Relaxed surfaces of TiSSe (F-43m)

Miller indices refer to the conventional cell with roughly a = 9.9 Å. A slab's termination, or an adsorbate's site, needn't be the most stable one. Unless it was free, the lattice is the bulk crystal's, which may come from another functional.

A (100) slab (12 S, 12 Se and 12 Ti atoms), relaxed in r2SCAN+rVV10:
36
Lattice="7.0633 0 0 0 7.0633 0 0 0 27.1464" pbc="T T F"
Se 0 1.827 7.092
Se 0 5.236 7.092
S 3.532 1.911 7.375
S 3.532 5.153 7.375
Ti 1.681 3.532 7.615
Ti 5.382 3.532 7.615
Se 1.715 0 9.786
Se 5.348 0 9.786
Ti 3.532 1.744 9.759
Ti 3.532 5.319 9.759
S 1.817 3.532 9.898
S 5.247 3.532 9.898
Se 3.532 1.795 12.33
Se 3.532 5.269 12.33
Ti 1.729 0 12.371
Ti 5.334 0 12.371
S 0 1.708 12.369
S 0 5.356 12.369
S 1.708 0 14.777
S 5.356 0 14.777
Ti 0 1.729 14.776
Se 1.795 3.532 14.817
Se 5.269 3.532 14.817
Ti 0 5.334 14.776
S 3.532 1.817 17.248
S 3.532 5.247 17.248
Se 0 1.715 17.361
Ti 1.744 3.532 17.387
Ti 5.319 3.532 17.387
Se 0 5.348 17.361
Ti 3.532 1.681 19.531
Ti 3.532 5.382 19.531
S 1.911 3.532 19.772
S 5.153 3.532 19.772
Se 1.827 0 20.055
Se 5.236 0 20.055

A (100) slab (12 S, 12 Se and 12 Ti atoms), relaxed in r2SCAN+rVV10:
36
Lattice="7.0633 0 0 0 7.0633 0 0 0 27.2665" pbc="T T F"
S 1.632 0 7.234
S 5.432 0 7.234
Se 1.704 3.532 7.326
Se 5.359 3.532 7.326
Ti 0 1.576 7.624
Ti 0 5.487 7.624
Ti 1.877 3.532 9.846
Ti 5.187 3.532 9.846
S 3.532 1.809 9.905
S 3.532 5.254 9.905
Se 0 1.752 10.027
Se 0 5.312 10.027
S 1.822 3.532 12.313
S 5.241 3.532 12.313
Se 1.746 0 12.373
Se 5.318 0 12.373
Ti 3.532 1.834 12.366
Ti 3.532 5.229 12.366
Ti 1.697 0 14.901
Ti 5.366 0 14.901
Se 3.532 1.786 14.893
Se 3.532 5.277 14.893
S 0 1.709 14.954
S 0 5.354 14.954
Se 1.78 3.532 17.24
Se 5.283 3.532 17.24
S 1.723 0 17.361
S 5.341 0 17.361
Ti 0 1.655 17.42
Ti 0 5.408 17.42
Ti 1.955 3.532 19.642
Ti 5.108 3.532 19.642
Se 0 1.827 19.941
Se 0 5.236 19.941
S 3.532 1.9 20.032
S 3.532 5.163 20.032

A (311) slab (16 S, 16 Se and 16 Ti atoms), relaxed in r2SCAN+rVV10 with the first 17 atoms held:
48
Lattice="7.0633 0 0 -3.5316 11.7131 0 0 0 27.4425" pbc="T T F"
Se -1.794 11.189 11.844
Se 1.794 11.189 11.844
Se 0 5.341 11.892
S 3.532 5.256 11.874
Ti 3.532 1.123 12.604
S 1.823 2.679 13.331
S 5.241 2.679 13.331
Se 0 8.485 13.374
S 3.532 8.553 13.428
Ti 3.532 4.23 14.069
Ti -1.814 10.101 14.151
Ti 1.814 10.101 14.151
Se 3.532 0.017 14.903
Se -1.738 5.865 14.855
Se 1.738 5.865 14.855
S 3.532 11.645 14.886
Ti 3.532 7.512 15.616
Se 3.532 8.574 6.766
S 0 7.534 7.402
Se 3.532 10.597 8.024
Ti -1.598 8.892 8.451
Ti 1.598 8.892 8.451
Se 1.816 4.787 8.823
Se 5.247 4.787 8.823
S 0 10.548 8.856
Ti 0 6.145 9.569
Se 0 2.095 10.382
S 3.532 2.128 10.39
S -1.723 7.959 10.428
S 1.723 7.959 10.428
Ti 1.784 3.657 11.048
Ti 5.28 3.657 11.048
Ti 0 9.626 11.223
S 0 3.183 16.306
Se 3.532 3.071 16.43
S -1.846 9.057 16.378
S 1.846 9.057 16.378
Ti 3.532 10.698 16.947
Ti 1.806 4.736 17.025
Ti 5.257 4.736 17.025
S 0 6.244 17.964
Se 3.532 6.326 17.976
Se 1.727 0.319 18.137
Se 5.336 0.319 18.137
Ti 0 1.98 18.275
S 1.715 3.509 19.351
S 5.348 3.509 19.351
Ti 0 4.847 19.688

A (111) slab (16 S, 16 Se and 16 Ti atoms), relaxed in r2SCAN+rVV10 with the first 16 atoms held:
48
Lattice="7.0633 0 0 0 12.234 0 0 0 26.2343" pbc="T T F"
Ti 0 4.078 11.628
Ti 3.532 10.195 11.628
Se 0 2.006 13.117
Se 1.794 5.114 13.117
Se 5.269 5.114 13.117
Se 3.532 8.123 13.117
Se 1.738 11.231 13.117
Se 5.326 11.231 13.117
S 3.532 2.039 13.198
S 0 8.156 13.198
Ti 3.532 0.056 14.59
Ti 1.814 3.031 14.59
Ti 5.249 3.031 14.59
Ti 0 6.173 14.59
Ti 1.717 9.148 14.59
Ti 5.346 9.148 14.59
Se 1.767 6.884 7.155
Se 5.297 6.884 7.155
Se 0 10.238 7.168
S 3.532 9.986 7.299
S 0 3.896 7.388
Ti 3.532 7.851 8.553
Ti 1.552 5.182 8.806
Ti 5.511 5.182 8.806
Ti 1.81 10.703 8.772
Ti 5.253 10.703 8.772
Ti 0 2.328 9.073
Se 0 0.018 9.818
S 3.532 11.981 9.939
Se 3.532 5.939 10.148
S 1.77 3.134 10.196
S 5.293 3.134 10.196
S 0 6.11 10.24
S 1.861 8.988 10.2
S 5.203 8.988 10.2
S 1.786 1.03 16.003
S 5.278 1.03 16.003
S 3.532 4.062 16
S 1.729 7.165 15.99
S 5.334 7.165 15.99
S 0 10.177 15.989
Se 0 4.08 16.076
Se 3.532 10.198 16.074
Ti 3.532 2.043 17.184
Ti 0 8.218 17.198
Se 1.155 8.414 19.342
Se 5.909 8.414 19.342
Se 3.532 2.028 19.397

A (110) slab (12 S, 12 Se and 12 Ti atoms), relaxed in r2SCAN+rVV10:
36
Lattice="7.0633 0 0 0 9.989 0 0 0 25.2949" pbc="T T F"
S 5.659 4.09 7.221
Se 5.28 8.592 7.235
Ti 5.381 6.261 7.892
Se 7.047 1.295 8.989
Se 3.299 6.341 9.041
S 3.536 1.12 9.062
Ti 6.802 3.848 9.218
Ti 3.825 8.733 9.208
S 7.044 6.15 9.384
Ti 1.865 1.168 10.725
Se 1.755 3.743 10.834
S 1.879 8.745 10.8
Ti 5.347 1.197 10.886
S 5.321 8.747 10.94
Se 5.158 3.721 10.973
S 3.519 1.173 12.506
Se 0.014 1.193 12.628
Ti 3.427 8.761 12.566
Ti 0.105 3.767 12.729
Se 3.518 6.188 12.667
S 0.013 6.167 12.789
Se 5.437 8.715 14.322
S 5.274 3.753 14.355
Ti 5.248 6.192 14.409
S 1.652 3.75 14.495
Se 1.777 8.737 14.461
Ti 1.667 6.163 14.57
S 3.551 1.155 15.911
Ti 6.769 3.739 16.087
Ti 3.793 8.843 16.077
S 7.059 6.115 16.233
Se 0.233 1.347 16.254
Se 3.547 6.29 16.306
Ti 5.214 1.266 17.403
Se 5.315 3.598 18.06
S 4.935 9.084 18.074
